Relaxed structures: Ni(001) on La2SiO5(100) (X1 oxyorthosilicate structure)

The metal film is strained to fit the substrate, and the learned potential PET-MAD placed it. DFT then relaxed the substrate's upper half and the film's two nearest planes, with the rest of the film rigid.

The interface (8 La, 36 Ni, 20 O and 4 Si atoms), relaxed in r2SCAN+rVV10:
68
Lattice="0 7.0313 0 -7.4629 0 0 0 0 25.2535" pbc="T T F"
O -7.01 2.082 5.517
O -2.059 3.376 5.5
O -4.18 5.598 5.518
O -1.668 6.892 5.501
La -4.406 3.272 5.561
La -6.784 6.788 5.561
Si -0.591 3.193 6.141
Si -3.137 6.709 6.142
O -4.153 1.001 6.192
O -7.038 4.517 6.192
O -0.87 2.943 7.774
O -4.633 3.306 7.822
O -2.858 6.459 7.774
O -6.56 6.822 7.823
La -4.654 0.99 8.697
La -6.54 4.506 8.697
La -0.951 0.737 8.947
La -2.78 4.266 8.938
O -2.826 1.933 9.778
O -0.908 5.416 9.774
O -6.499 2.329 10.016
O -4.701 5.862 10.014
O -0.426 0.656 11.359
O -3.218 4.31 11.405
Si -6.907 1.964 11.579
Si -4.316 5.537 11.591
La -2.955 2.036 12.128
La -0.826 5.464 12.142
O -0.506 3.023 12.27
O -3.371 6.697 12.291
O -5.537 1.797 12.436
O -5.699 5.213 12.381
Ni -5.501 2.427 14.337
Ni -0.6 2.566 14.325
Ni -5.674 4.779 14.328
Ni -3.241 7.005 14.345
Ni -5.809 0.098 14.521
Ni -3.153 4.68 14.642
Ni -0.788 0.188 14.661
Ni -3.078 2.376 14.729
Ni -0.713 4.885 14.746
Ni -4.44 1.216 16.249
Ni -6.905 1.347 16.234
Ni -6.846 3.645 16.241
Ni -4.466 5.93 16.229
Ni -1.924 1.273 16.344
Ni -4.464 3.583 16.263
Ni -1.882 3.608 16.326
Ni -6.888 6.015 16.291
Ni -2.023 5.988 16.307
Ni -5.669 0.105 18.066
Ni -3.181 0.105 18.066
Ni -0.694 0.105 18.066
Ni -5.669 2.449 18.066
Ni -3.181 2.449 18.066
Ni -0.694 2.449 18.066
Ni -5.669 4.793 18.066
Ni -3.181 4.793 18.066
Ni -0.694 4.793 18.066
Ni -6.913 1.277 19.799
Ni -4.425 1.277 19.799
Ni -1.938 1.277 19.799
Ni -6.913 3.621 19.799
Ni -4.425 3.621 19.799
Ni -1.938 3.621 19.799
Ni -6.913 5.965 19.799
Ni -4.425 5.965 19.799
Ni -1.938 5.965 19.799

The substrate's slab alone (8 La, 20 O and 4 Si atoms), relaxed in r2SCAN+rVV10:
32
Lattice="0 7.0313 0 -7.4629 0 0 0 0 25.2535" pbc="T T F"
O -7.01 2.082 5.517
O -2.059 3.376 5.5
O -4.18 5.598 5.518
O -1.668 6.892 5.501
La -4.406 3.272 5.561
La -6.784 6.788 5.561
Si -0.591 3.193 6.141
Si -3.137 6.709 6.142
O -4.153 1.001 6.192
O -7.038 4.517 6.192
O -0.87 2.943 7.774
O -4.633 3.306 7.822
O -2.858 6.459 7.774
O -6.56 6.822 7.823
La -4.654 0.99 8.697
La -6.54 4.506 8.697
La -0.937 0.771 8.994
La -2.793 4.287 8.993
O -2.84 1.939 9.84
O -0.891 5.455 9.84
O -6.592 2.285 9.889
O -4.602 5.801 9.889
O -0.429 0.739 11.488
Si -6.869 2.057 11.528
O -3.303 4.254 11.488
Si -4.325 5.573 11.528
La -3.066 1.978 12.107
O -0.446 3.179 12.135
La -0.665 5.493 12.108
O -3.286 6.694 12.135
O -5.407 1.883 12.18
O -5.787 5.398 12.178

The strained film alone (36 Ni atoms), relaxed in r2SCAN+rVV10:
36
Lattice="0 7.0313 0 -7.4629 0 0 0 0 25.2535" pbc="T T F"
Ni -6.469 0.17 14.249
Ni -3.981 0.17 14.249
Ni -1.494 0.17 14.249
Ni -6.469 2.514 14.249
Ni -3.981 2.514 14.249
Ni -1.494 2.514 14.249
Ni -6.469 4.858 14.249
Ni -3.981 4.858 14.249
Ni -1.494 4.858 14.249
Ni -5.225 1.342 15.953
Ni -2.738 1.342 15.953
Ni -0.25 1.342 15.953
Ni -5.225 3.686 15.953
Ni -2.738 3.686 15.953
Ni -0.25 3.686 15.953
Ni -5.225 6.029 15.953
Ni -2.738 6.029 15.953
Ni -0.25 6.029 15.953
Ni -6.47 0.169 17.743
Ni -3.982 0.169 17.743
Ni -1.494 0.169 17.743
Ni -6.47 2.513 17.743
Ni -3.982 2.513 17.743
Ni -1.494 2.513 17.743
Ni -6.47 4.857 17.743
Ni -3.982 4.857 17.743
Ni -1.494 4.857 17.743
Ni -5.226 1.341 19.476
Ni -2.738 1.341 19.476
Ni -0.251 1.341 19.476
Ni -5.226 3.685 19.476
Ni -2.738 3.685 19.476
Ni -0.251 3.685 19.476
Ni -5.226 6.029 19.476
Ni -2.738 6.029 19.476
Ni -0.251 6.029 19.476
